Relaxed point defects in Ba3Lu2O6 (I4/mmm)

Each is one defect in a periodic cell, named by the atoms that it adds and removes. Nearby atoms may have rearranged, and its site needn't be the most stable one. Unless it was free, the lattice is the bulk crystal's, which may come from another functional.

One interstitial C atom (Ba15CLu10O30, charge +2), loosely relaxed in r2SCAN:
56
Lattice="8.5913 -4.2956 0 -4.2956 -8.5913 0 -2.1478 -2.1478 -10.7214" pbc="T T T"
Ba -2.188 -10.725 -10.716
O 4.29 -10.754 -9.626
O 2.136 -12.783 -8.968
O 2.162 -4.287 -8.999
O -4.322 -10.693 -8.875
O 2.13 -8.686 -8.869
O -2.173 -8.454 -8.943
O 0.135 -6.431 -8.868
O 4.328 -6.445 -8.913
O -2.113 -4.365 -8.885
O -0.137 -10.717 -8.814
Lu 4.3 -8.533 -8.673
Lu -4.311 -8.607 -8.609
Lu -0.016 -12.886 -8.516
Lu -0.021 -8.567 -8.468
Lu 0.04 -4.272 -8.524
Ba -2.141 -10.713 -6.796
Ba 2.128 -10.718 -6.781
Ba 6.43 -6.471 -6.776
Ba 2.144 -6.435 -6.827
Ba -2.115 -6.396 -6.714
O 4.341 -8.821 -6.6
O -4.327 -8.361 -6.559
O 4.286 -4.365 -6.468
O 0.079 -4.257 -6.476
O -0.058 -8.539 -6.431
O 2.11 -10.747 -4.252
O -2.143 -10.633 -4.257
O 2.154 -6.496 -4.296
O 6.474 -6.656 -4.167
O -2.198 -6.211 -4.125
Ba 4.259 -8.587 -4.006
Ba -4.297 -8.556 -3.949
Ba -0.014 -8.564 -3.904
Ba 0.015 -4.257 -3.942
Ba 4.286 -4.304 -3.919
Lu 2.141 -6.44 -2.257
Lu 2.116 -10.725 -2.204
Lu 2.166 -2.113 -2.208
Lu -2.167 -6.45 -2.083
Lu 6.446 -6.386 -2.088
O 1.997 -8.572 -1.852
O 4.284 -6.535 -1.85
O 2.268 -4.286 -1.921
O 4.272 -10.632 -1.762
O -2.178 -8.539 -1.809
O -0.019 -6.304 -1.795
O 6.471 -4.294 -1.847
O 0.023 -2.209 -1.809
O -0.006 -10.728 -1.744
O -2.154 -4.293 -1.112
Ba 3.808 -8.599 0
C 6.441 -7.895 -0.002
Ba 0.479 -4.315 -0.01
Ba 4.332 -4.295 -0.013
Ba -0.007 -0.013 -0.003

One interstitial C atom (Ba15CLu10O30, charge +4), loosely relaxed in r2SCAN:
56
Lattice="8.5913 -4.2956 0 -4.2956 -8.5913 0 -2.1478 -2.1478 -10.7214" pbc="T T T"
Lu 4.558 -7.901 -9.666
O -2.122 -4.212 -9.152
O 0.026 -10.662 -9.084
O 2.159 -12.819 -8.987
O 2.149 -4.294 -9.042
O -4.222 -10.678 -8.871
O 0.084 -6.489 -8.853
O -2.206 -8.419 -8.833
Lu -0.032 -12.84 -8.608
O 2.686 -8.766 -8.592
Lu 0.025 -4.27 -8.597
O 4.176 -10.432 -8.547
Lu -4.338 -8.591 -8.468
Lu -0.131 -8.61 -8.505
O 4.361 -6.408 -8.377
C 3.6 -9.45 -7.918
Ba -2.202 -10.762 -6.792
Ba 6.516 -6.451 -6.764
Ba 2.136 -6.402 -6.81
Ba -2.056 -6.347 -6.817
O 3.913 -9.132 -6.721
Ba 1.787 -11.045 -6.483
O -4.505 -8.676 -6.456
O 0.001 -8.722 -6.475
O -0.092 -4.288 -6.549
O 4.089 -4.092 -6.542
O -2.167 -10.835 -4.275
O 2.283 -6.56 -4.255
O -2.168 -6.176 -4.3
O 6.249 -6.447 -4.171
O 2.091 -11.248 -4.006
Ba -4.24 -8.591 -3.954
Ba 4.151 -4.389 -3.97
Ba 0.007 -4.249 -3.956
Ba 0.035 -8.648 -3.882
Ba 4.27 -8.631 -3.899
Lu -2.089 -6.373 -2.263
Lu 2.151 -6.509 -2.198
Lu 2.141 -2.158 -2.242
Lu 6.425 -6.459 -2.112
Lu 2.143 -10.872 -2
O -2.039 -8.559 -2.024
O 2.168 -8.719 -1.923
O 2.097 -4.328 -1.86
O 0.003 -2.084 -1.851
O 4.332 -10.76 -1.842
O 0.026 -6.451 -1.807
O -0.009 -10.831 -1.736
O 4.275 -6.446 -1.618
O -2.13 -4.252 -1.641
O 6.529 -4.565 -0.787
Ba 4.233 -8.664 -0.09
Ba -3.832 -8.416 -0.149
Ba 0.085 -4.319 -0.107
Ba 4.016 -4.21 -0.084
Ba 0.026 -8.583 -0.047

One interstitial C atom (Ba15CLu10O30, atomic moments summing to 1.2 μB), loosely relaxed in r2SCAN:
56
Lattice="8.5913 -4.2956 0 -4.2956 -8.5913 0 -2.1478 -2.1478 -10.7214" pbc="T T T"
Ba -2.15 -10.798 -10.702
Ba 2.137 -10.8 -10.697
Ba -2.116 -6.475 -10.709
Ba 2.129 -6.488 -10.705
Ba -2.134 -2.174 -10.703
O 4.304 -10.76 -9.121
O 0.005 -10.803 -8.991
O 2.167 -8.658 -8.986
O 4.284 -6.491 -8.986
O 2.148 -12.918 -8.907
O -4.284 -10.75 -8.895
O -2.12 -8.635 -8.874
O -2.159 -4.318 -8.929
O 2.124 -4.34 -8.922
O -0.001 -6.489 -8.849
Lu -0.023 -12.957 -8.568
Lu -4.271 -8.592 -8.581
Lu 4.299 -8.641 -8.598
Lu 0.032 -8.662 -8.546
Lu -0.022 -4.313 -8.539
Ba 2.057 -10.9 -6.768
Ba -2.137 -10.782 -6.81
Ba -2.052 -6.613 -6.778
Ba 2.052 -6.376 -6.788
Ba 6.554 -6.384 -6.794
O 0.065 -8.744 -6.487
O -4.289 -8.563 -6.516
O 0.006 -4.274 -6.476
O 4.214 -4.295 -6.504
C 4.326 -9.08 -6.327
O 4.289 -7.763 -6.26
O 2.008 -10.987 -4.195
O -2.171 -10.745 -4.224
O -1.93 -6.649 -4.2
O 1.94 -6.396 -4.206
O 6.576 -6.279 -4.205
Ba 0.009 -8.653 -3.912
Ba -4.283 -8.619 -3.926
Ba 4.292 -4.364 -3.921
Ba -0.002 -4.329 -3.895
Ba 4.29 -8.62 -3.617
Lu 2.107 -6.464 -2.156
Lu 6.48 -6.447 -2.153
Lu 2.147 -2.183 -2.157
Lu 2.114 -10.829 -2.146
Lu -2.094 -6.523 -2.15
O 4.309 -10.778 -1.871
O 2.151 -8.648 -1.871
O 4.29 -6.491 -1.856
O -2.142 -4.336 -1.929
O 2.146 -4.33 -1.778
O -0.012 -10.79 -1.734
O -2.138 -8.645 -1.715
O 0.012 -2.182 -1.722
O 0.007 -6.485 -1.622
O 6.442 -4.341 -1.647

One interstitial C atom (Ba15CLu10O30, charge -2), loosely relaxed in r2SCAN:
56
Lattice="8.5913 -4.2956 0 -4.2956 -8.5913 0 -2.1478 -2.1478 -10.7214" pbc="T T T"
Ba -2.107 -6.455 -10.714
Ba 2.125 -6.481 -10.709
Ba -2.164 -2.225 -10.666
O 4.289 -10.817 -9.235
O 2.101 -8.665 -9.208
O 2.145 -12.945 -8.957
O -4.273 -10.765 -8.964
O -0.016 -10.794 -9.05
O -2.126 -8.625 -8.98
O 2.149 -4.331 -9.019
O 0.021 -6.485 -8.871
O 4.253 -6.489 -8.872
O -2.132 -4.354 -8.869
Lu -0.021 -12.938 -8.553
Lu 4.213 -8.715 -8.639
Lu -4.267 -8.603 -8.609
Lu 0.001 -8.648 -8.567
Lu 0.023 -4.337 -8.521
Ba -2.13 -10.77 -6.808
Ba 2.286 -6.592 -6.753
Ba -2.252 -6.378 -6.762
Ba 6.577 -6.388 -6.812
Ba 2.091 -10.828 -6.724
O -0.016 -8.812 -6.512
O -4.179 -8.587 -6.546
O 4.146 -4.282 -6.494
O 0.07 -4.169 -6.473
C 3.893 -9.048 -6.445
O 4.871 -8.036 -6.225
O 1.98 -11.076 -4.157
O -2.191 -10.71 -4.239
O -1.941 -6.582 -4.217
O 1.928 -6.429 -4.216
O 6.642 -6.179 -4.182
Ba -4.29 -8.588 -3.954
Ba 0.012 -8.625 -3.967
Ba 4.311 -4.361 -3.923
Ba -0.002 -4.324 -3.932
Ba 4.27 -8.668 -3.81
Lu -2.111 -6.497 -2.166
Lu 2.117 -6.469 -2.174
Lu 2.143 -2.167 -2.181
Lu 2.117 -10.828 -2.135
Lu 6.471 -6.446 -2.145
O 4.304 -10.797 -1.874
O 2.128 -8.646 -1.899
O 4.285 -6.47 -1.95
O -2.113 -4.328 -1.949
O -0.022 -10.782 -1.774
O 2.142 -4.322 -1.823
O -2.148 -8.631 -1.749
O 0.002 -6.477 -1.664
O 0.019 -2.173 -1.721
O 6.436 -4.335 -1.606
Ba 4.263 -8.667 -0.044
Ba -0.004 -8.644 -0.005

One interstitial C atom (Ba15CLu10O30, charge -1, atomic moments summing to 0.5 μB), loosely relaxed in r2SCAN:
56
Lattice="8.5913 -4.2956 0 -4.2956 -8.5913 0 -2.1478 -2.1478 -10.7214" pbc="T T T"
Ba -2.152 -2.205 -10.685
O 4.295 -10.796 -9.212
O 2.123 -8.66 -9.164
O -0.014 -10.798 -9.035
O 2.139 -4.339 -9.007
O 2.143 -12.934 -8.92
O -4.276 -10.752 -8.932
O -2.122 -8.613 -8.945
O 4.254 -6.49 -8.859
O -2.135 -4.352 -8.873
O 0.02 -6.488 -8.823
Lu 4.241 -8.692 -8.669
Lu -0.028 -12.942 -8.561
Lu 0.015 -8.658 -8.576
Lu -4.27 -8.591 -8.608
Lu 0.01 -4.325 -8.533
Ba -2.14 -10.775 -6.817
Ba -2.16 -6.485 -6.812
Ba 2.175 -6.494 -6.804
Ba 6.579 -6.366 -6.831
Ba 2.049 -10.871 -6.743
O 0.018 -8.766 -6.513
O -4.194 -8.536 -6.544
O 4.147 -4.281 -6.499
O 0.106 -4.234 -6.48
C 3.933 -9.031 -6.431
O 4.861 -8.07 -6.215
O 1.968 -11.073 -4.171
O -2.189 -10.714 -4.245
O -1.953 -6.587 -4.241
O 1.942 -6.427 -4.245
O 6.641 -6.203 -4.196
Ba -4.291 -8.603 -3.947
Ba 0.01 -8.637 -3.942
Ba 4.294 -4.364 -3.921
Ba -0.003 -4.315 -3.93
Ba 4.276 -8.653 -3.745
Lu -2.108 -6.505 -2.183
Lu 2.112 -6.47 -2.196
Lu 6.473 -6.445 -2.152
Lu 2.139 -2.172 -2.183
Lu 2.111 -10.832 -2.143
O -2.121 -4.331 -1.951
O 4.302 -10.791 -1.876
O 2.132 -8.647 -1.901
O 4.283 -6.48 -1.944
O -0.024 -10.783 -1.767
O 2.14 -4.328 -1.813
O -2.15 -8.633 -1.749
O 0.001 -6.48 -1.674
O 0.015 -2.171 -1.712
O 6.433 -4.338 -1.605
Ba 4.268 -8.665 -0.032
Ba -0.007 -8.642 -0.009
Ba 0.034 -4.313 -0.008
Ba 4.268 -4.337 0

One interstitial C atom (Ba15CLu10O30, charge +1, atomic moments summing to 0.6 μB), loosely relaxed in r2SCAN:
56
Lattice="8.5913 -4.2956 0 -4.2956 -8.5913 0 -2.1478 -2.1478 -10.7214" pbc="T T T"
Ba -2.17 -10.721 -10.715
Ba 1.768 -10.737 -10.709
C 4.311 -9.983 -10.719
O 4.291 -10.77 -9.577
O 2.129 -12.845 -8.957
O -2.158 -8.51 -8.956
O 4.306 -6.459 -8.972
O 2.17 -4.289 -9.009
O -4.305 -10.68 -8.89
O 0.1 -6.415 -8.861
O -0.092 -10.728 -8.767
O 2.113 -8.654 -8.815
O -2.098 -4.317 -8.797
Lu 4.298 -8.565 -8.713
Lu -4.306 -8.57 -8.633
Lu -0.009 -12.901 -8.522
Lu -0.026 -8.56 -8.471
Lu 0.051 -4.26 -8.514
Ba -2.147 -10.686 -6.806
Ba 2.16 -10.699 -6.792
Ba 2.156 -6.456 -6.835
Ba 6.416 -6.483 -6.784
Ba -2.146 -6.38 -6.733
O 4.313 -8.797 -6.605
O -4.295 -8.331 -6.572
O 4.301 -4.476 -6.472
O 0.127 -4.203 -6.463
O -0.104 -8.513 -6.432
O -2.101 -10.561 -4.266
O 2.147 -6.565 -4.302
O 2.063 -10.767 -4.249
O 6.439 -6.695 -4.148
O -2.183 -6.194 -4.121
Ba 4.264 -8.569 -3.999
Ba -4.3 -8.552 -3.929
Ba -0.009 -8.554 -3.904
Ba 4.306 -4.327 -3.915
Ba -0.01 -4.24 -3.924
Lu 2.13 -6.445 -2.261
Lu 2.109 -10.732 -2.195
Lu 2.178 -2.101 -2.219
Lu -2.166 -6.412 -2.065
Lu 6.439 -6.422 -2.042
O 2.229 -4.276 -1.972
O 4.262 -6.501 -1.889
O 0.039 -2.158 -1.889
O 4.257 -10.699 -1.789
O 2.032 -8.582 -1.832
O -2.163 -8.525 -1.796
O -0.01 -6.349 -1.806
O 6.447 -4.309 -1.847
O -0.006 -10.74 -1.707
O -2.158 -4.317 -1.144
Ba 0.384 -4.297 -0.013
Ba 4.31 -4.314 -0.011
Ba -0.003 -0.017 -0.003

One interstitial C atom (Ba15CLu10O30, charge +3, atomic moments summing to 0.4 μB), loosely relaxed in r2SCAN:
56
Lattice="8.5913 -4.2956 0 -4.2956 -8.5913 0 -2.1478 -2.1478 -10.7214" pbc="T T T"
Lu 4.558 -7.886 -9.713
O -2.136 -4.206 -9.161
O 0.042 -10.671 -9.088
O 2.119 -4.275 -9.048
O 2.126 -12.84 -8.855
O 0.079 -6.505 -8.851
O -4.246 -10.704 -8.764
O -2.148 -8.455 -8.719
Lu -0.061 -12.827 -8.605
O 4.183 -10.382 -8.595
O 2.67 -8.745 -8.61
Lu 0.002 -4.295 -8.581
Lu -4.31 -8.597 -8.54
Lu -0.073 -8.628 -8.48
O 4.343 -6.406 -8.412
C 3.592 -9.424 -7.943
Ba -2.213 -10.743 -6.782
Ba -2.084 -6.383 -6.804
Ba 2.148 -6.409 -6.797
Ba 6.52 -6.412 -6.804
O 3.895 -9.123 -6.741
Ba 1.839 -11.089 -6.497
O -4.47 -8.562 -6.478
O -0.094 -4.337 -6.525
O 4.062 -4.089 -6.537
O 0.077 -8.736 -6.448
O -2.199 -10.837 -4.269
O 2.354 -6.57 -4.251
O -2.209 -6.263 -4.279
O 6.219 -6.375 -4.213
O 2.069 -11.259 -4.006
Ba -4.206 -8.547 -3.965
Ba 4.13 -4.365 -3.978
Ba 0.04 -8.656 -3.858
Ba 4.314 -8.659 -3.883
Ba -0.025 -4.281 -3.934
Lu 2.195 -6.527 -2.193
Lu -2.077 -6.393 -2.192
Lu 6.419 -6.413 -2.153
Lu 2.109 -2.164 -2.23
Lu 2.13 -10.894 -1.989
O -2.046 -8.581 -2.019
O 4.31 -10.776 -1.892
O 2.18 -8.731 -1.904
O 0.065 -6.461 -1.915
O 2.086 -4.34 -1.859
O -2.133 -4.215 -1.832
O -0.019 -2.076 -1.827
O -0.032 -10.824 -1.743
O 4.3 -6.447 -1.557
O 6.523 -4.503 -0.81
Ba 4.288 -8.716 -0.082
Ba -3.82 -8.381 -0.124
Ba 0.038 -4.373 -0.11
Ba 4.003 -4.19 -0.085
Ba -0.002 -8.544 -0.027

One interstitial Fe atom (Ba15FeLu10O30, charge +2, atomic moments summing to 3.8 μB), loosely relaxed in r2SCAN:
56
Lattice="8.5913 -4.2956 0 -4.2956 -8.5913 0 -2.1478 -2.1478 -10.7214" pbc="T T T"
Ba -2.145 -2.154 -10.664
O 4.29 -10.734 -9.16
O 2.146 -4.282 -9.183
O -0.033 -10.735 -9.041
O -2.156 -8.56 -8.995
O 0.04 -6.436 -8.979
O 2.165 -8.615 -8.863
O -4.291 -10.67 -8.756
O -2.128 -4.313 -8.828
O 2.128 -12.877 -8.741
Lu -0.057 -12.898 -8.594
Lu -0.001 -8.59 -8.643
O 4.303 -6.498 -8.625
Lu 0.05 -4.26 -8.616
Lu 4.301 -8.7 -8.46
Lu -4.285 -8.484 -8.502
Ba 1.779 -10.728 -6.898
Ba -1.771 -6.424 -6.925
Ba 6.476 -6.426 -6.875
Ba -2.165 -10.718 -6.792
Ba 2.13 -6.422 -6.833
O -0.044 -8.625 -6.551
O 0.143 -4.433 -6.547
O 4.088 -4.065 -6.539
O 4.323 -9.07 -6.38
O -4.235 -8.26 -6.398
Fe 4.32 -10.827 -5.523
O 2.643 -10.808 -4.346
O -2.596 -6.537 -4.345
O -2.374 -10.815 -4.206
O 2.324 -6.364 -4.249
O 6.419 -6.387 -4.205
Ba -0.026 -8.598 -3.865
Ba 0.018 -4.256 -3.921
Ba 4.268 -4.342 -3.937
Ba -4.305 -8.874 -3.751
Ba 4.3 -8.352 -3.808
Lu 2.246 -10.764 -2.268
Lu -2.254 -6.458 -2.264
O 0.058 -10.753 -2.164
Lu 2.124 -6.431 -2.193
Lu 2.178 -2.192 -2.151
O -0.058 -6.451 -2.072
Lu 6.433 -6.45 -2.116
O 2.129 -8.605 -1.931
O -2.178 -4.319 -1.942
O -2.154 -8.616 -1.793
O 4.285 -6.447 -1.742
O 2.171 -4.312 -1.744
O 6.481 -4.292 -1.727
O -0.002 -2.171 -1.707
O 4.297 -10.765 -1.561
Ba -0.02 -4.309 -0.056
Ba 4.276 -8.598 -0.013
Ba -0.006 -8.546 -0.037
Ba 4.329 -4.339 -0.013

One interstitial Fe atom (Ba15FeLu10O30, charge +4, atomic moments summing to 3.8 μB), loosely relaxed in r2SCAN:
56
Lattice="8.5913 -4.2956 0 -4.2956 -8.5913 0 -2.1478 -2.1478 -10.7214" pbc="T T T"
Ba -2.136 -2.173 -10.655
O 4.29 -10.737 -9.214
O 2.143 -4.279 -9.184
O -0.041 -10.745 -9.041
O -2.158 -8.551 -8.983
O 0.049 -6.439 -8.989
O 2.163 -8.639 -8.848
O -2.134 -4.322 -8.817
O 2.133 -12.879 -8.723
O -4.293 -10.659 -8.711
Lu -0.056 -12.919 -8.613
Lu -0.005 -8.595 -8.645
O 4.305 -6.523 -8.617
Lu 0.048 -4.257 -8.62
Lu 4.295 -8.725 -8.47
Lu -4.286 -8.466 -8.503
Ba 1.759 -10.749 -6.922
Ba -1.754 -6.439 -6.947
Ba 6.466 -6.433 -6.877
Ba -2.138 -10.744 -6.796
Ba 2.111 -6.417 -6.824
O -0.045 -8.628 -6.56
O 0.149 -4.45 -6.56
O 4.086 -4.086 -6.561
O 4.327 -9.21 -6.393
O -4.249 -8.061 -6.409
Fe 4.32 -10.788 -5.374
O 2.749 -10.795 -4.34
O -2.703 -6.515 -4.337
O 6.413 -6.368 -4.189
O 2.311 -6.347 -4.231
O 1.938 -2.241 -4.2
Ba 4.253 -4.35 -3.958
Ba -0.021 -8.59 -3.876
Ba 0.03 -4.263 -3.939
Ba -4.296 -8.979 -3.782
Ba 4.304 -8.232 -3.822
Lu 2.268 -10.77 -2.253
O 0.084 -10.749 -2.193
Lu -2.273 -6.454 -2.245
Lu 2.103 -6.42 -2.18
O -0.08 -6.447 -2.084
Lu 6.435 -6.443 -2.099
Lu 2.203 -2.195 -2.147
O 2.139 -8.604 -1.945
O -2.207 -4.314 -1.95
O -2.161 -8.615 -1.811
O 4.28 -6.434 -1.757
O 2.172 -4.309 -1.732
O 6.502 -4.289 -1.715
O 0.007 -2.179 -1.74
O 4.295 -10.771 -1.52
Ba -0.012 -4.305 -0.068
Ba 4.262 -8.593 -0.018
Ba -0.013 -8.544 -0.042
Ba 4.335 -4.34 -0.008

One interstitial Fe atom (Ba15FeLu10O30, atomic moments summing to 2.1 μB), loosely relaxed in r2SCAN:
56
Lattice="8.5913 -4.2956 0 -4.2956 -8.5913 0 -2.1478 -2.1478 -10.7214" pbc="T T T"
Ba 2.176 -10.633 -10.714
O -2.115 -8.599 -9.196
O -4.258 -10.786 -9.08
O 4.337 -6.434 -9.125
O -0.002 -6.439 -8.964
O 2.161 -4.3 -8.962
O 0.017 -10.741 -8.935
O -2.136 -4.333 -8.933
O 2.145 -8.569 -8.818
O 2.202 -12.895 -8.693
O 4.319 -10.735 -8.711
Lu 0.031 -12.92 -8.61
Lu -4.225 -8.659 -8.604
Lu -0.031 -8.555 -8.562
Lu 0.009 -4.318 -8.55
Lu 4.321 -8.522 -8.542
Ba 2.08 -10.751 -7
Ba 6.508 -6.426 -6.855
Ba -2.056 -10.823 -6.829
Ba -2.196 -6.479 -6.806
Ba 2.172 -6.383 -6.821
O -3.93 -8.909 -6.594
O -0.22 -8.538 -6.495
O 4.396 -8.129 -6.547
O 4.245 -4.389 -6.543
O 0.009 -4.301 -6.479
Fe 3.734 -10.712 -4.44
O 1.909 -10.699 -4.312
O -2.988 -6.371 -4.303
O 6.565 -6.41 -4.213
O 2.235 -6.316 -4.226
O 2.244 -2.407 -4.191
Ba -4.131 -9.081 -4.038
Ba 4.377 -8.05 -4.007
Ba 0.089 -8.68 -3.879
Ba 0.074 -4.294 -3.896
Ba 4.392 -4.218 -3.937
Lu -2.35 -6.428 -2.268
O -0.106 -6.439 -2.176
Lu 2.114 -6.408 -2.167
Lu 2.342 -10.735 -2.15
Lu 6.494 -6.41 -2.136
Lu 2.241 -2.202 -2.13
O -2.145 -8.603 -2.02
O 0.094 -10.749 -1.818
O 2.186 -8.551 -1.78
O 4.314 -6.364 -1.777
O -2.181 -4.287 -1.819
O 6.523 -4.282 -1.813
O 0.054 -2.207 -1.782
O 2.12 -4.314 -1.654
O 4.338 -10.714 -1.25
Ba 0.027 -8.621 -0.048
Ba -0.036 -4.291 -0.009
Ba 4.323 -4.28 -0.016
Ba 0.057 -0.079 -0.012

One interstitial Fe atom (Ba15FeLu10O30, charge +1, atomic moments summing to 4.2 μB), relaxed in r2SCAN:
56
Lattice="8.5913 -4.2956 0 -4.2956 -8.5913 0 -2.1478 -2.1478 -10.7214" pbc="T T T"
Ba -2.14 -2.149 -10.655
O 4.283 -10.74 -9.164
O 2.146 -4.29 -9.138
O -0.051 -10.774 -8.947
O -2.192 -8.557 -8.888
O 0.043 -6.409 -8.934
O 2.107 -12.887 -8.767
O 2.18 -8.624 -8.836
O -2.122 -4.315 -8.84
O -4.305 -10.654 -8.737
Lu -0.008 -8.59 -8.726
O 4.306 -6.527 -8.665
Lu -0.067 -12.932 -8.573
Lu 0.054 -4.243 -8.607
Lu 4.312 -8.717 -8.465
Lu -4.318 -8.471 -8.483
Ba 1.741 -10.711 -6.905
Ba -1.754 -6.455 -6.926
Ba 6.465 -6.44 -6.855
Ba -2.139 -10.705 -6.832
Ba 2.115 -6.446 -6.837
O -0.017 -8.598 -6.559
O 0.116 -4.393 -6.53
O 4.119 -4.144 -6.509
O 4.322 -9.026 -6.373
O -4.28 -8.261 -6.378
Fe 4.302 -10.799 -5.556
O 2.61 -10.815 -4.357
O -2.596 -6.514 -4.355
O -2.316 -10.748 -4.231
O 2.287 -6.406 -4.242
O 6.463 -6.404 -4.22
Ba 0.005 -8.577 -3.875
Ba 4.234 -4.375 -3.912
Ba 0.073 -4.269 -3.909
Ba -4.292 -8.858 -3.754
Ba 4.277 -8.346 -3.791
Lu 2.241 -10.783 -2.275
Lu -2.263 -6.446 -2.274
Lu 2.197 -2.159 -2.165
O 0.067 -10.753 -2.126
Lu 6.463 -6.462 -2.129
O -0.078 -6.445 -2.108
Lu 2.12 -6.437 -2.115
O 2.138 -8.634 -1.975
O -2.169 -4.317 -1.922
O -2.154 -8.588 -1.811
O 4.32 -6.442 -1.809
O 2.171 -4.279 -1.848
O 6.484 -4.309 -1.727
O 0.023 -2.164 -1.717
O 4.286 -10.764 -1.569
Ba 0.004 -4.33 -0.055
Ba 4.249 -8.583 -0.01
Ba 0.019 -8.535 -0.049
Ba 4.293 -4.359 -0.02

One interstitial Fe atom (Ba15FeLu10O30, charge +3, atomic moments summing to 4.7 μB), loosely relaxed in r2SCAN:
56
Lattice="8.5913 -4.2956 0 -4.2956 -8.5913 0 -2.1478 -2.1478 -10.7214" pbc="T T T"
Ba -2.138 -2.171 -10.659
O 4.288 -10.736 -9.207
O 2.143 -4.279 -9.197
O -0.038 -10.743 -9.03
O -2.161 -8.556 -9
O 0.035 -6.437 -8.987
O 2.163 -8.628 -8.856
O -2.132 -4.32 -8.808
O 2.13 -12.882 -8.72
O -4.29 -10.658 -8.705
Lu -0.063 -12.918 -8.598
Lu -0.005 -8.593 -8.644
O 4.3 -6.522 -8.599
Lu 0.054 -4.257 -8.61
Lu 4.294 -8.722 -8.47
Lu -4.285 -8.465 -8.506
Ba 1.768 -10.746 -6.951
Ba -1.761 -6.437 -6.967
Ba 6.468 -6.431 -6.897
Ba -2.136 -10.742 -6.803
Ba 2.104 -6.416 -6.833
O -0.048 -8.626 -6.552
O 0.147 -4.457 -6.545
O 4.086 -4.072 -6.543
O 4.323 -9.211 -6.387
O -4.248 -8.069 -6.404
Fe 4.318 -10.792 -5.375
O 2.747 -10.797 -4.343
O -2.701 -6.516 -4.342
O 2.328 -6.365 -4.243
O 6.418 -6.369 -4.201
O 1.915 -2.229 -4.211
Ba -0.021 -8.592 -3.861
Ba 4.253 -4.351 -3.939
Ba 0.027 -4.258 -3.92
Ba -4.298 -8.969 -3.753
Ba 4.309 -8.247 -3.799
O 0.083 -10.754 -2.216
Lu 2.269 -10.769 -2.25
Lu -2.27 -6.452 -2.245
Lu 2.108 -6.425 -2.186
Lu 2.2 -2.194 -2.155
O -0.076 -6.449 -2.099
Lu 6.437 -6.446 -2.104
O -2.196 -4.316 -1.965
O 2.137 -8.609 -1.944
O -2.156 -8.614 -1.81
O 4.283 -6.44 -1.751
O 2.177 -4.31 -1.751
O 6.498 -4.289 -1.72
O 0.008 -2.173 -1.721
O 4.301 -10.77 -1.517
Ba -0.013 -4.303 -0.074
Ba 4.261 -8.592 -0.018
Ba -0.005 -8.542 -0.033
Ba 4.33 -4.343 -0.007

One interstitial Zn atom (Ba15Lu10O30Zn, charge +2), loosely relaxed in r2SCAN:
56
Lattice="8.5913 -4.2956 0 -4.2956 -8.5913 0 -2.1478 -2.1478 -10.7214" pbc="T T T"
Ba -2.131 -2.15 -10.658
O 4.289 -10.728 -9.16
O 2.142 -4.271 -9.153
O -0.031 -10.731 -9.014
O -2.155 -8.56 -8.988
O 0.036 -6.434 -8.972
O 2.164 -8.608 -8.86
O -2.127 -4.307 -8.834
O 2.129 -12.88 -8.747
O -4.288 -10.67 -8.686
Lu -0.052 -12.896 -8.582
Lu 0.001 -8.584 -8.615
O 4.298 -6.495 -8.62
Lu 0.046 -4.265 -8.573
Lu 4.302 -8.699 -8.45
Lu -4.286 -8.473 -8.484
Ba 1.832 -10.738 -6.914
Ba -1.823 -6.433 -6.918
Ba 6.466 -6.422 -6.881
Ba -2.135 -10.723 -6.799
Ba 2.116 -6.421 -6.815
O -0.037 -8.61 -6.526
O 0.137 -4.459 -6.511
O 4.11 -4.073 -6.524
O 4.33 -9.084 -6.384
O -4.256 -8.153 -6.406
Zn 4.31 -10.77 -5.361
O 2.632 -10.778 -4.316
O -2.601 -6.519 -4.315
O -2.345 -10.798 -4.208
O 2.34 -6.351 -4.232
O 6.429 -6.368 -4.203
Ba -0.014 -8.591 -3.856
Ba 0.02 -4.254 -3.904
Ba 4.274 -4.321 -3.923
Ba -4.294 -8.903 -3.789
Ba 4.311 -8.287 -3.812
Lu 2.26 -10.747 -2.239
Lu -2.258 -6.445 -2.241
Lu 2.127 -6.414 -2.177
Lu 2.185 -2.179 -2.15
O 0.068 -10.738 -2.13
O -0.058 -6.437 -2.079
Lu 6.443 -6.431 -2.113
O 2.136 -8.585 -1.9
O -2.18 -4.3 -1.931
O -2.151 -8.606 -1.776
O 4.293 -6.425 -1.739
O 2.174 -4.297 -1.736
O 6.496 -4.279 -1.715
O 0.007 -2.164 -1.718
O 4.301 -10.75 -1.533
Ba 4.272 -8.583 -0.004
Ba -0.002 -8.543 -0.024
Ba -0.012 -4.299 -0.039
Ba 4.333 -4.323 0.001
